Relaxed structures from a DFT study of interstitial H in amorphous In-Ga-Zn oxide (In:Ga:Zn = 1:4:1)

They can include metastable forms and reference structures, such as a clean host or a free molecule. Learned potentials proposed many of the starting structures, and made any amorphous part.

A periodic cell (Ga48HIn12O102Zn12, charge +1), relaxed in r2SCAN:
175
Lattice="12.8658 0 0 0 12.8658 0 0 0 12.8658" pbc="T T T"
Ga 0.161 7.539 0.023
O 10.296 1.514 0.104
O 4.704 6.358 0.059
O 12.506 3.52 0.39
Ga 9.737 6.697 0.365
O 7.408 1.896 0.478
Ga 8.748 0.615 0.631
O 1.765 6.878 0.638
In 6.609 7.11 0.618
Zn 7.946 10.018 0.606
O 4.208 0.508 0.782
Ga 7.983 3.851 0.769
Zn 4.691 4.543 0.812
Ga 4.159 11.342 0.795
O 9.646 4.806 0.893
O 11.514 6.897 0.88
O 0.155 9.243 0.86
O 2.271 11.679 1.144
Ga 5.712 1.567 1.287
Ga 11.546 2.195 1.293
Zn 12.009 5.084 1.372
O 6.442 9.021 1.417
In 2.04 0.93 1.461
O 6.692 5.16 1.5
O 12.809 0.953 1.813
O 3.112 4.495 1.939
O 9.262 10.017 2.023
Ga 1.965 5.883 2.157
O 9.061 6.97 2.191
O 5.348 3.054 2.299
O 9.276 0.336 2.4
Ga 12.533 9.556 2.561
O 4.414 10.744 2.562
O 11.8 11.305 2.589
O 6.384 0.49 2.711
O 8.153 3.36 2.663
Ga 9.964 11.532 2.725
O 11.018 3.09 2.807
O 0.392 5.269 2.813
Ga 9.559 8.477 3.031
Ga 5.654 9.405 3.001
O 2.43 2.104 3.102
In 9.47 5.018 3.087
Zn 2.559 10.899 3.108
O 2.889 7.179 3.157
Ga 3.793 3.371 3.324
Ga 6.523 4.279 3.34
Ga 12.81 12.675 3.267
O 1.234 9.634 3.495
O 11.253 8.79 3.637
O 1.706 12.555 3.688
In 8.075 1.528 3.827
O 5.681 7.728 3.817
O 4.841 4.819 4.083
Ga 4.296 6.517 4.136
O 6.481 10.66 4.135
Ga 5.698 12.344 4.082
O 7.629 5.543 4.31
Ga 11.319 2.267 4.428
Ga 2.006 8.229 4.483
O 8.368 8.651 4.47
O 9.489 11.431 4.525
O 11.774 0.442 4.624
Ga 2.803 0.965 4.599
O 10.662 5.669 4.587
O 4.263 2.134 4.752
O 0.392 7.436 4.759
O 6.908 3.081 4.939
In 12.785 5.395 4.862
Ga 7.261 7.232 4.995
Ga 8.044 10.387 5.032
O 4.052 12.333 4.979
O 9.652 2.076 5.171
O 3.341 9.357 5.194
O 6.822 0.413 5.343
O 12.501 3.272 5.357
Ga 12.007 8.709 5.438
Ga 10.932 11.908 5.622
O 3.397 6.883 5.727
O 12.169 10.586 5.744
Ga 5.742 1.96 5.812
O 1.785 4.799 5.905
Zn 7.699 4.451 6.113
Ga 3.523 10.972 6.143
O 1.931 1.505 6.203
Ga 1.123 3.179 6.426
Ga 10.222 6.038 6.387
O 6.148 7.599 6.437
O 10.665 8.078 6.534
Ga 4.452 8.309 6.519
O 8.48 6.781 6.571
O 1.804 11.506 6.632
O 8.07 10.613 6.826
O 11.997 5.791 6.928
O 0.528 8.634 6.943
Ga 9.752 2.536 6.995
O 9.439 4.344 6.967
Zn 8.003 12.704 7.033
O 4.802 10.086 7.119
O 10.186 12.578 7.117
Ga 2.735 5.884 7.213
Zn 9.082 8.825 7.227
Ga 0.509 10.384 7.392
O 5.18 2.216 7.508
O 6.461 5.013 7.501
Ga 1.922 0.274 7.562
O 8.245 1.702 7.629
Ga 7.134 6.749 7.915
Ga 12.748 7.174 7.86
O 11.245 2.022 7.962
O 3.538 4.424 8.07
O 3.938 7.464 8.106
O 6.409 12.518 8.212
O 0.935 3.28 8.277
O 3.546 12.538 8.271
Ga 11.456 0.029 8.422
Ga 5.351 3.928 8.443
In 6.431 10.438 8.399
O 1.465 6.418 8.521
O 7.605 8.635 8.526
O 12.057 10.974 8.526
O 0.508 0.388 8.685
Ga 5.053 0.837 8.827
Ga 12.093 3.258 9.019
O 1.925 9.947 8.992
Ga 2.533 3.429 9.248
O 11.792 7.773 9.349
Ga 3.148 8.552 9.293
Ga 7.972 1.711 9.434
O 11.177 4.735 9.578
O 7.85 6.369 9.602
Ga 3.099 11.305 9.602
O 3.485 1.946 9.654
O 6.358 2.57 9.702
O 4.381 9.962 9.857
O 9.283 2.818 10.1
O 10.956 0.071 10.211
O 5.126 4.781 10.172
In 11.838 9.803 10.223
In 8.992 4.824 10.297
O 8.15 0.244 10.503
Zn 1.735 6.024 10.454
Ga 11.561 6.305 10.451
O 6.944 10.439 10.511
O 5.225 0.141 10.624
In 8.194 8.334 10.574
O 9.808 9.828 10.621
O 12.479 2.324 10.667
H 1.137 8.316 10.692
In 0.41 0.228 10.799
O 3.068 7.421 10.774
Zn 9.505 11.704 10.85
O 1.966 4.138 10.864
Zn 4.92 6.511 10.863
Zn 10.531 1.781 11.082
O 2.414 12.158 11.071
Ga 6.029 3.569 11.226
O 9.959 6.421 11.343
O 0.601 8.78 11.344
Ga 6.76 12.147 11.299
O 6.05 8.037 11.368
O 0.126 6.153 11.537
Ga 5.299 9.726 11.477
In 3.706 1.203 11.601
O 12.638 11.312 11.584
Ga 0.764 3.21 11.878
O 7.559 4.352 11.88
O 1.685 1.604 12.32
O 4.914 2.851 12.498
In 1.43 10.487 12.503
O 3.546 9.684 12.628
O 5.683 11.189 12.619
O 8.408 8.019 12.696
O 8.341 11.841 12.696
Zn 3.321 7.741 12.822

A periodic cell (Ga48HIn12O102Zn12, charge +1), relaxed in HSE06:
175
Lattice="12.8658 0 0 0 12.8658 0 0 0 12.8658" pbc="T T T"
Ga 0.16 7.545 0.037
O 10.304 1.49 0.11
O 4.707 6.373 0.058
O 12.504 3.511 0.374
Ga 9.746 6.69 0.375
O 7.414 1.904 0.499
Ga 8.745 0.616 0.635
In 6.607 7.115 0.6
Zn 7.956 10.015 0.612
O 1.761 6.906 0.672
O 4.226 0.503 0.765
Ga 7.974 3.862 0.781
Zn 4.686 4.552 0.813
Ga 4.161 11.333 0.778
O 9.631 4.811 0.921
O 11.523 6.881 0.884
O 0.137 9.256 0.86
O 2.276 11.69 1.126
Ga 5.714 1.57 1.291
Ga 11.556 2.183 1.284
In 2.05 0.928 1.44
Zn 12.023 5.068 1.385
O 6.461 9.006 1.426
O 6.691 5.178 1.499
O 12.828 0.948 1.798
O 3.108 4.495 1.941
O 9.271 10.023 2.028
Ga 1.969 5.883 2.168
O 9.08 6.989 2.195
O 5.354 3.061 2.294
O 9.248 0.33 2.406
O 4.401 10.707 2.533
Ga 12.524 9.569 2.562
O 11.796 11.316 2.592
O 6.377 0.513 2.73
O 8.148 3.381 2.679
Ga 9.962 11.541 2.729
O 11.025 3.066 2.795
O 0.401 5.269 2.828
Ga 9.561 8.491 3.043
Ga 5.659 9.407 2.995
O 2.468 2.075 3.075
In 9.445 5.05 3.09
Zn 2.552 10.907 3.08
O 2.885 7.163 3.185
Ga 3.801 3.365 3.314
Ga 6.519 4.292 3.34
Ga 12.813 12.686 3.256
O 1.238 9.63 3.47
O 11.256 8.797 3.642
O 1.701 12.551 3.689
In 8.068 1.551 3.827
O 5.667 7.747 3.84
O 4.837 4.822 4.064
O 6.484 10.677 4.116
Ga 5.71 12.362 4.1
Ga 4.298 6.519 4.157
O 7.615 5.562 4.307
Ga 11.31 2.267 4.42
Ga 1.993 8.236 4.467
O 8.356 8.66 4.468
O 9.497 11.421 4.525
O 11.771 0.442 4.608
Ga 2.807 0.956 4.587
O 10.661 5.655 4.575
O 4.257 2.135 4.758
O 0.393 7.441 4.776
O 6.902 3.093 4.941
In 12.782 5.399 4.867
Ga 7.251 7.245 5.004
Ga 8.04 10.397 5.023
O 4.051 12.316 4.963
O 9.649 2.063 5.169
O 3.32 9.326 5.22
O 6.82 0.435 5.348
O 12.493 3.269 5.349
Ga 12.003 8.709 5.45
Ga 10.942 11.907 5.611
Ga 5.736 1.978 5.813
O 3.425 6.851 5.754
O 12.171 10.584 5.753
O 1.769 4.786 5.91
Zn 7.692 4.467 6.116
Ga 3.52 10.953 6.127
O 1.922 1.494 6.183
Ga 1.11 3.165 6.415
Ga 10.218 6.038 6.37
O 6.151 7.597 6.454
O 10.648 8.078 6.518
Ga 4.449 8.293 6.539
O 8.478 6.776 6.563
O 1.811 11.487 6.637
O 8.059 10.613 6.814
O 9.443 4.34 6.939
O 11.988 5.802 6.913
Ga 9.754 2.538 6.991
O 0.501 8.631 6.963
Zn 7.994 12.713 7.043
O 4.801 10.081 7.11
O 10.199 12.566 7.108
Ga 2.727 5.862 7.21
Zn 9.074 8.831 7.223
Ga 0.506 10.378 7.404
Ga 1.911 0.263 7.538
O 5.198 2.222 7.516
O 6.472 5.018 7.523
O 8.267 1.697 7.653
Ga 7.155 6.747 7.922
Ga 12.744 7.163 7.867
O 11.237 2.02 7.969
O 3.543 4.423 8.08
O 3.921 7.479 8.124
O 6.393 12.508 8.207
O 0.94 3.246 8.268
O 3.527 12.557 8.278
Ga 11.446 0.016 8.42
In 6.429 10.437 8.379
Ga 5.357 3.932 8.455
O 1.456 6.391 8.507
O 7.601 8.638 8.527
O 12.057 10.959 8.539
O 0.498 0.366 8.662
Ga 5.046 0.835 8.821
Ga 12.105 3.237 9.024
O 1.921 9.956 8.994
Ga 2.532 3.42 9.24
Ga 3.142 8.572 9.3
O 11.796 7.755 9.362
Ga 7.982 1.727 9.451
O 11.207 4.716 9.592
O 7.909 6.383 9.596
Ga 3.086 11.318 9.598
O 3.51 1.964 9.664
O 6.374 2.59 9.705
O 4.365 9.979 9.855
O 9.286 2.828 10.13
O 10.952 0.061 10.205
O 5.144 4.796 10.175
In 11.832 9.788 10.225
In 9.003 4.826 10.328
Zn 1.73 6.022 10.44
O 8.143 0.245 10.499
Ga 11.575 6.287 10.463
O 6.934 10.444 10.485
O 5.228 0.155 10.621
In 8.185 8.345 10.568
O 9.808 9.817 10.625
O 12.499 2.289 10.667
H 1.15 8.322 10.728
In 0.412 0.208 10.767
O 1.944 4.131 10.843
O 3.051 7.433 10.773
Zn 4.9 6.522 10.863
Zn 9.502 11.701 10.86
Zn 10.54 1.768 11.085
O 2.401 12.178 11.058
Ga 6.034 3.578 11.226
Ga 6.754 12.144 11.278
O 9.989 6.378 11.371
O 6.047 8.048 11.359
O 0.594 8.79 11.354
O 0.143 6.175 11.545
Ga 5.294 9.731 11.457
In 3.721 1.216 11.599
O 12.644 11.31 11.567
Ga 0.773 3.19 11.876
O 7.561 4.351 11.889
O 1.72 1.617 12.327
O 4.922 2.861 12.494
In 1.413 10.493 12.51
O 3.528 9.697 12.613
O 5.681 11.179 12.599
O 8.406 7.99 12.679
O 8.336 11.847 12.694
Zn 3.311 7.749 12.819

A periodic cell (Ga48HIn12O102Zn12, charge -1), relaxed in r2SCAN:
175
Lattice="12.8658 0 0 0 12.8658 0 0 0 12.8658" pbc="T T T"
O 10.274 1.559 0.138
O 4.706 6.329 0.056
O 12.513 3.515 0.391
Ga 9.74 6.691 0.351
O 7.422 1.868 0.483
Ga 8.767 0.591 0.625
O 1.745 6.81 0.579
In 6.604 7.091 0.597
Zn 7.961 9.994 0.609
O 4.248 0.463 0.782
Ga 7.996 3.831 0.752
Zn 4.671 4.511 0.798
O 11.515 6.954 0.824
Ga 4.138 11.34 0.758
O 9.649 4.796 0.872
O 0.225 9.203 0.922
O 2.236 11.663 1.088
Zn 12.077 5.154 1.23
Ga 5.717 1.551 1.282
Ga 11.571 2.203 1.304
In 1.992 0.94 1.424
O 6.467 8.992 1.432
O 6.704 5.145 1.488
O 12.821 1.058 2.035
O 3.14 4.525 1.998
O 9.28 9.996 2.034
Ga 1.959 5.894 2.137
O 9.089 6.946 2.191
O 5.357 3.036 2.311
O 9.275 0.303 2.404
O 4.393 10.717 2.534
Ga 12.539 9.543 2.578
O 11.819 11.309 2.607
O 6.395 0.489 2.729
O 8.155 3.348 2.651
Ga 9.982 11.511 2.738
O 10.968 3.075 2.823
O 0.369 5.298 2.775
Ga 9.569 8.449 3.039
Ga 5.638 9.397 2.985
Zn 2.525 10.881 3.018
O 2.485 2.055 3.102
In 9.517 4.973 3.054
O 2.881 7.196 3.141
Ga 3.808 3.354 3.34
Ga 6.535 4.281 3.319
Ga 12.832 12.648 3.356
O 1.22 9.647 3.549
O 11.253 8.789 3.659
O 1.728 12.508 3.735
In 8.088 1.52 3.816
O 5.665 7.724 3.817
O 4.865 4.815 4.098
Ga 4.282 6.503 4.119
O 6.478 10.651 4.121
Ga 5.712 12.341 4.096
O 7.637 5.538 4.294
Ga 11.328 2.237 4.419
Ga 2.011 8.229 4.493
O 8.351 8.634 4.46
O 9.489 11.409 4.536
Ga 2.819 0.946 4.608
O 10.66 5.675 4.566
O 11.774 0.416 4.696
O 4.263 2.146 4.795
In 12.783 5.389 4.828
O 0.4 7.434 4.783
O 6.922 3.067 4.926
Ga 7.24 7.217 4.991
Ga 8.036 10.367 5.028
O 4.079 12.34 5.002
O 9.659 2.047 5.172
O 3.33 9.363 5.219
O 12.526 3.258 5.314
O 6.84 0.405 5.354
Ga 12.016 8.712 5.462
O 3.39 6.883 5.706
Ga 10.915 11.883 5.661
Ga 5.762 1.955 5.814
O 12.169 10.583 5.757
O 1.786 4.808 5.884
Zn 7.703 4.447 6.088
O 1.927 1.488 6.21
Ga 3.504 10.986 6.152
Ga 1.141 3.179 6.401
Ga 10.215 6.03 6.365
O 6.116 7.578 6.439
O 10.643 8.068 6.513
Ga 4.425 8.326 6.528
O 8.467 6.766 6.555
O 1.791 11.523 6.651
O 8.061 10.6 6.821
O 9.441 4.327 6.931
O 11.994 5.772 6.879
Ga 9.766 2.52 6.994
O 0.499 8.631 6.981
Zn 8.002 12.699 7.05
O 4.817 10.107 7.097
Ga 2.719 5.912 7.215
Zn 9.086 8.824 7.245
O 10.164 12.554 7.152
O 5.206 2.221 7.509
O 6.472 4.997 7.486
Ga 0.516 10.387 7.451
Ga 1.892 0.287 7.605
O 8.265 1.694 7.652
O 11.268 2.014 7.938
Ga 7.13 6.74 7.903
Ga 12.731 7.133 7.852
O 3.551 4.453 8.043
O 3.807 7.535 8.087
O 0.957 3.269 8.243
O 6.394 12.516 8.204
O 3.533 12.574 8.301
Ga 5.347 3.921 8.423
In 6.417 10.435 8.398
Ga 11.457 12.85 8.449
O 1.427 6.383 8.521
O 7.591 8.619 8.51
O 12.009 10.92 8.544
O 0.491 0.34 8.758
Ga 5.064 0.858 8.85
Ga 12.105 3.281 8.985
O 1.9 10.017 8.977
Ga 2.538 3.484 9.248
O 11.692 7.667 9.295
Ga 3.018 8.562 9.36
Ga 8.022 1.661 9.465
O 11.098 4.747 9.453
O 7.836 6.352 9.586
Ga 3.082 11.35 9.644
O 3.545 2.019 9.655
O 6.396 2.507 9.71
O 4.323 9.96 9.874
O 5.181 4.746 10.149
O 10.917 0.098 10.217
O 9.297 2.782 10.155
In 11.918 9.604 10.225
In 8.978 4.794 10.258
Ga 11.53 6.231 10.441
O 8.155 0.156 10.478
Zn 1.651 6.161 10.504
O 6.918 10.406 10.49
O 5.216 0.122 10.637
O 12.49 2.479 10.633
In 8.207 8.316 10.563
O 9.82 9.759 10.566
O 1.971 4.24 10.809
Zn 4.943 6.47 10.848
O 3.166 7.359 10.758
Zn 9.561 11.637 10.827
In 0.263 0.125 10.909
Zn 10.647 1.838 11.133
O 2.384 12.207 11.106
Ga 6.067 3.531 11.211
O 9.925 6.385 11.33
O 0.694 8.614 11.289
Ga 6.757 12.107 11.297
O 6.069 8.011 11.366
Ga 5.276 9.689 11.468
O 12.555 11.102 11.518
In 3.72 1.238 11.609
O 0.038 5.987 11.572
Ga 0.815 3.267 11.87
O 7.574 4.346 11.869
In 1.391 10.363 12.424
H 12.843 0.699 12.534
O 2.055 2.051 12.549
O 4.992 2.846 12.518
O 3.566 9.649 12.624
O 5.696 11.146 12.616
O 8.412 8.011 12.699
O 8.363 11.811 12.7
Ga 0.172 7.573 12.772
Zn 3.29 7.703 12.774

A periodic cell (Ga48HIn12O102Zn12, charge -1), relaxed in HSE06:
175
Lattice="12.8658 0 0 0 12.8658 0 0 0 12.8658" pbc="T T T"
O 10.287 1.532 0.142
O 4.71 6.341 0.057
O 12.518 3.508 0.384
Ga 9.749 6.683 0.361
O 7.43 1.876 0.504
Ga 8.767 0.592 0.629
O 1.742 6.835 0.61
In 6.601 7.097 0.585
Zn 7.975 9.988 0.616
Ga 4.142 11.334 0.744
O 4.269 0.456 0.759
Ga 7.986 3.841 0.763
Zn 4.668 4.515 0.799
O 11.525 6.937 0.821
O 9.633 4.8 0.894
O 0.202 9.216 0.924
O 2.242 11.674 1.076
Zn 12.103 5.146 1.24
Ga 5.72 1.553 1.282
Ga 11.581 2.195 1.297
In 2 0.936 1.396
O 6.483 8.979 1.441
O 6.704 5.162 1.488
O 12.84 1.041 2.001
O 3.133 4.516 1.995
O 9.286 10 2.044
Ga 1.967 5.892 2.148
O 9.113 6.959 2.199
O 5.363 3.042 2.303
O 9.248 0.295 2.411
O 4.385 10.688 2.509
Ga 12.534 9.553 2.584
O 11.814 11.315 2.617
O 6.386 0.511 2.747
O 8.151 3.367 2.665
Ga 9.979 11.519 2.744
O 10.971 3.052 2.813
O 0.383 5.298 2.791
Ga 5.644 9.4 2.982
Zn 2.521 10.893 3
O 2.523 2.016 3.071
In 9.5 4.993 3.055
Ga 9.573 8.459 3.052
O 2.882 7.179 3.167
Ga 3.815 3.343 3.325
Ga 6.531 4.294 3.317
Ga 12.834 12.66 3.342
O 1.23 9.638 3.525
O 11.258 8.792 3.665
O 1.717 12.499 3.749
In 8.079 1.541 3.815
O 5.654 7.743 3.84
O 4.859 4.817 4.076
Ga 4.287 6.504 4.14
O 6.482 10.666 4.106
Ga 5.721 12.356 4.111
O 7.624 5.555 4.293
Ga 11.317 2.24 4.418
Ga 2.003 8.232 4.481
O 8.344 8.642 4.462
O 9.497 11.401 4.539
Ga 2.819 0.935 4.599
O 10.662 5.657 4.557
O 11.769 0.42 4.676
O 4.25 2.148 4.799
In 12.783 5.393 4.834
O 0.403 7.438 4.8
O 6.913 3.077 4.927
Ga 7.233 7.229 5
Ga 8.034 10.376 5.02
O 4.077 12.324 4.989
O 9.652 2.035 5.171
O 3.313 9.336 5.244
O 12.521 3.257 5.305
O 6.835 0.426 5.358
Ga 12.014 8.712 5.474
O 3.413 6.856 5.73
Ga 10.926 11.886 5.651
Ga 5.751 1.971 5.811
O 12.17 10.58 5.769
O 1.772 4.797 5.89
Zn 7.693 4.461 6.089
Ga 3.501 10.969 6.142
O 1.918 1.479 6.196
Ga 10.212 6.027 6.35
Ga 1.129 3.168 6.393
O 8.466 6.763 6.55
O 6.119 7.576 6.457
O 10.631 8.065 6.501
Ga 4.422 8.311 6.545
O 1.798 11.505 6.661
O 8.053 10.601 6.811
O 9.441 4.323 6.903
O 11.985 5.784 6.868
Ga 9.764 2.521 6.99
O 0.476 8.627 6.998
O 4.816 10.101 7.093
O 10.182 12.546 7.144
Zn 7.994 12.708 7.056
Ga 2.711 5.896 7.216
Zn 9.083 8.828 7.243
O 5.221 2.227 7.513
O 6.48 5.001 7.506
Ga 0.514 10.378 7.465
Ga 1.882 0.277 7.589
O 8.285 1.686 7.674
O 11.261 2.02 7.938
Ga 7.149 6.737 7.909
Ga 12.724 7.126 7.859
O 3.554 4.452 8.053
O 3.786 7.543 8.098
O 0.956 3.249 8.234
O 6.382 12.506 8.2
O 3.516 12.587 8.307
Ga 5.351 3.923 8.434
In 6.419 10.433 8.377
Ga 11.453 12.842 8.45
O 1.416 6.361 8.511
O 7.592 8.622 8.512
O 12.013 10.909 8.562
O 0.484 0.327 8.743
Ga 5.058 0.855 8.842
Ga 12.104 3.28 8.982
O 1.897 10.02 8.982
Ga 2.534 3.472 9.239
O 11.704 7.663 9.311
Ga 3.016 8.575 9.368
Ga 8.028 1.675 9.482
O 11.107 4.748 9.454
O 7.884 6.366 9.583
Ga 3.07 11.357 9.641
O 3.562 2.031 9.659
O 6.405 2.521 9.711
O 4.307 9.969 9.875
O 10.917 0.09 10.214
O 9.296 2.794 10.178
O 5.198 4.758 10.152
In 11.91 9.602 10.236
In 8.989 4.8 10.286
Ga 11.539 6.224 10.449
O 8.147 0.16 10.48
Zn 1.653 6.145 10.489
O 6.906 10.41 10.464
O 5.217 0.134 10.63
O 12.487 2.481 10.622
In 8.199 8.326 10.56
O 9.817 9.752 10.578
O 1.954 4.222 10.795
O 3.152 7.363 10.758
Zn 9.558 11.639 10.848
In 0.264 0.104 10.888
Zn 4.927 6.478 10.853
Zn 10.654 1.831 11.135
O 2.377 12.218 11.095
Ga 6.072 3.538 11.209
O 0.679 8.635 11.307
Ga 6.748 12.104 11.275
O 9.948 6.353 11.354
O 6.067 8.021 11.362
Ga 5.27 9.693 11.452
O 12.555 11.104 11.519
In 3.733 1.246 11.601
O 0.054 6.006 11.571
Ga 0.815 3.239 11.862
O 7.576 4.341 11.875
In 1.374 10.366 12.436
H 0.004 0.738 12.49
O 2.078 2.055 12.545
O 5.001 2.852 12.513
O 3.555 9.661 12.613
O 5.697 11.137 12.596
O 8.409 7.985 12.688
O 8.367 11.813 12.7
Ga 0.174 7.579 12.779
Zn 3.282 7.709 12.769

A periodic cell (Ga48HIn12O102Zn12, charge +1), relaxed in r2SCAN:
175
Lattice="12.8658 0 0 0 12.8658 0 0 0 12.8658" pbc="T T T"
O 4.716 6.272 0.037
O 10.281 1.72 0.131
O 9.044 11.739 0.31
Ga 9.751 6.67 0.364
O 7.367 1.875 0.514
O 12.597 3.609 0.456
Ga 8.801 0.695 0.608
O 1.749 6.903 0.603
In 6.617 7.049 0.59
Zn 7.943 9.974 0.602
O 4.242 0.433 0.744
Ga 4.231 11.282 0.75
Ga 7.964 3.827 0.765
Zn 4.632 4.486 0.806
O 9.627 4.776 0.843
O 11.527 6.996 0.784
O 0.226 9.291 0.812
O 2.302 11.589 1.043
Ga 5.694 1.506 1.334
Ga 11.564 2.311 1.317
Zn 12.158 5.259 1.283
In 2.017 0.831 1.433
O 6.38 8.956 1.387
O 6.693 5.134 1.515
O 12.768 0.974 1.754
O 3.072 4.54 1.997
Ga 1.975 5.978 2.158
O 9.08 6.873 2.214
O 9.077 9.918 2.164
O 5.309 3.033 2.29
O 9.294 0.483 2.434
Ga 9.808 11.562 2.422
Ga 12.512 9.596 2.45
O 4.389 10.699 2.547
O 11.68 11.29 2.538
O 8.142 3.353 2.679
O 6.338 0.464 2.792
O 11.026 3.155 2.86
O 0.359 5.525 2.869
O 2.463 2.041 3.042
Ga 9.513 8.394 3.038
Ga 5.64 9.372 2.986
Zn 2.496 10.855 3.002
In 9.528 4.938 3.055
O 2.875 7.241 3.216
Ga 12.716 12.67 3.174
Ga 3.766 3.364 3.332
Ga 6.521 4.289 3.318
O 11.286 8.642 3.483
O 1.154 9.616 3.516
O 1.634 12.529 3.583
In 8.045 1.492 3.84
O 5.693 7.724 3.873
O 4.845 4.817 4.076
O 6.462 10.612 4.143
Ga 5.652 12.286 4.142
Ga 4.293 6.515 4.158
O 7.63 5.524 4.372
O 9.417 11.478 4.38
Ga 11.285 2.296 4.468
Ga 2.005 8.289 4.542
O 11.783 0.486 4.581
Ga 2.732 0.932 4.579
O 10.635 5.647 4.617
O 8.457 8.603 4.573
O 4.156 2.173 4.82
O 6.857 3.021 4.906
In 12.765 5.463 4.911
Ga 7.277 7.223 5.034
Ga 8.065 10.376 4.992
O 3.978 12.322 4.985
O 9.619 2.03 5.216
O 0.441 7.57 5.211
Ga 11.861 8.764 5.22
O 3.292 9.396 5.307
O 6.724 0.374 5.442
O 12.464 3.315 5.384
Ga 10.801 12.016 5.471
O 12.071 10.633 5.553
Ga 5.666 1.947 5.803
O 3.442 6.893 5.756
O 1.743 4.84 5.888
Zn 7.628 4.365 6.074
O 1.874 1.502 6.194
Ga 3.494 11.016 6.261
Ga 1.112 3.199 6.418
Ga 10.155 5.747 6.427
O 6.226 7.665 6.504
O 8.647 6.824 6.633
Ga 4.475 8.336 6.564
O 1.731 11.566 6.647
O 10.975 8.322 6.724
O 8.093 10.602 6.8
O 9.314 4.187 7.014
O 11.905 5.78 6.955
Ga 9.694 2.379 7.066
O 4.882 10.128 7.105
Ga 0.209 10.631 7.13
Zn 7.945 12.624 7.075
O 10.201 12.611 7.055
Ga 2.629 5.983 7.222
Zn 9.237 8.827 7.275
O 6.447 5.087 7.411
O 0.757 8.901 7.453
Ga 1.921 0.309 7.614
O 5.278 2.304 7.551
O 8.258 1.537 7.81
Ga 12.556 7.311 7.775
Ga 7.236 6.767 7.92
O 11.233 2.003 8.001
O 3.449 4.499 8.049
O 3.867 7.522 8.12
H 1.381 9.165 8.204
O 3.61 12.558 8.165
O 0.927 3.29 8.272
Ga 5.245 4.074 8.285
O 1.297 6.462 8.441
In 6.506 10.325 8.432
Ga 11.398 0.027 8.458
O 11.97 11.011 8.514
O 6.527 12.463 8.518
O 7.778 8.614 8.565
O 0.48 0.412 8.702
Ga 5.087 0.901 8.862
Ga 12.096 3.255 9.025
O 2.19 10.017 9.186
Ga 2.51 3.471 9.271
O 11.623 7.733 9.33
Ga 3.301 8.588 9.473
Ga 8.011 1.471 9.629
O 3.45 1.95 9.634
O 11.096 4.683 9.576
O 7.83 6.302 9.605
Ga 3.39 11.403 9.695
O 4.636 9.938 9.881
O 6.306 2.086 9.95
O 5.237 4.632 10.072
O 10.864 0.106 10.236
O 9.217 2.74 10.173
In 11.962 9.72 10.227
In 8.947 4.751 10.319
Zn 1.631 6.21 10.38
Ga 11.513 6.267 10.425
O 4.918 12.697 10.541
In 8.376 8.251 10.61
O 7.099 10.349 10.571
O 12.505 2.369 10.692
O 9.934 9.77 10.725
In 0.416 0.248 10.802
O 1.965 4.235 10.847
O 3.23 7.281 10.769
Zn 5.013 6.359 10.859
O 8.149 0.163 10.971
Zn 10.594 1.832 11.117
Ga 6.595 12.07 11.066
O 2.393 12.19 11.062
Ga 6.02 3.398 11.2
O 0.701 8.725 11.235
Zn 9.688 11.621 11.202
O 9.894 6.406 11.32
O 6.162 7.908 11.371
O 0.068 6.081 11.52
In 3.648 1.198 11.602
Ga 5.468 9.612 11.552
O 12.608 11.35 11.558
Ga 0.796 3.291 11.888
O 7.487 4.285 11.873
O 1.678 1.648 12.338
In 1.462 10.427 12.312
O 4.834 2.822 12.481
O 3.728 9.647 12.566
Ga 0.188 7.64 12.717
Zn 3.336 7.685 12.747
O 5.897 11.179 12.661
O 8.441 8.009 12.756
